Crystal record: La2RhCd4Ge2 (I4/mmm)

This crystal was built from La2RhAl4Ge2 (I4/mmm; itself a constructed crystal) by replacing Al by Cd.

How was it computed?
We optimised the atoms and lattice with plane-wave r2SCAN in our DFT code, keeping the symmetry. We then ran the hybrid HSE06 (our DFT code) on the result. For comparison we relaxed it with PBEsol (our DFT code) and the machine-learned potential MACE-MPA-0.

Computing times, on virtual CPUs of a shared AMD EPYC server
Method | k-points | One run
r2SCAN (our DFT code) | 8×8×8 | 1.7 min on 1 CPU
r2SCAN (VASP) | 8×8×8 | not given
PBEsol (our DFT code) | 8×8×8 | 66 s on 1 CPU
HSE06 (our DFT code) | 8×8×8 | 74 s on 16 CPUs
MACE-MPA-0 | n/a | under 1 s on 1 CPU
One run is the wall time to compute the 9-atom cell from scratch, at fixed geometry with those k-points, plus any analysis of its bands, orbitals and charges, which differs between methods.

HSE06 tends to make a metal's bands too wide and its moments too large, so a GGA is often nearer to measurement. The density of states is a broadened average over interpolated bands, and can be 20% or more from the value at the Fermi level itself.

Where are the atoms?
{"space_group": "I4/mmm (No. 139)", "abc_angstrom": [4.426, 4.426, 22.167], "angles": [90, 90, 90], "sites": [["Cd", "8g", 0, 0.5, 0.0705], ["Ge", "4e", 0, 0, 0.3318], ["Rh", "2a", 0, 0, 0], ["La", "4e", 0, 0, 0.1873]]}

What is known of its stability?
At 0 K, PBEsol finds no imaginary vibration at the zone centre, though MACE-MPA-0 finds it unstable, with imaginary vibration in a supercell of 36 atoms (down to 26i cm⁻¹).

What does the calculation predict?
Property | r2SCAN | HSE06 | PBEsol | MACE-MPA-0
Formation energy (eV/atom) | −0.485 | n/a | −0.413 | −0.422
Volume per atom (Å³) | 24.13 | n/a | 23.23 | 24.63
Bulk modulus (GPa) | n/a | n/a | 72 | 52
Density of states at E_F (states/eV per atom) | 0.43 | 0.36 | 0.53 | n/a
Shear modulus (GPa) | n/a | n/a | 35 | 27
Debye temperature from elasticity (K) | n/a | n/a | 246 | 221
Highest phonon at Γ (cm⁻¹) | n/a | n/a | 200 | 170

It has no band gap in r2SCAN. It has none in HSE06 either.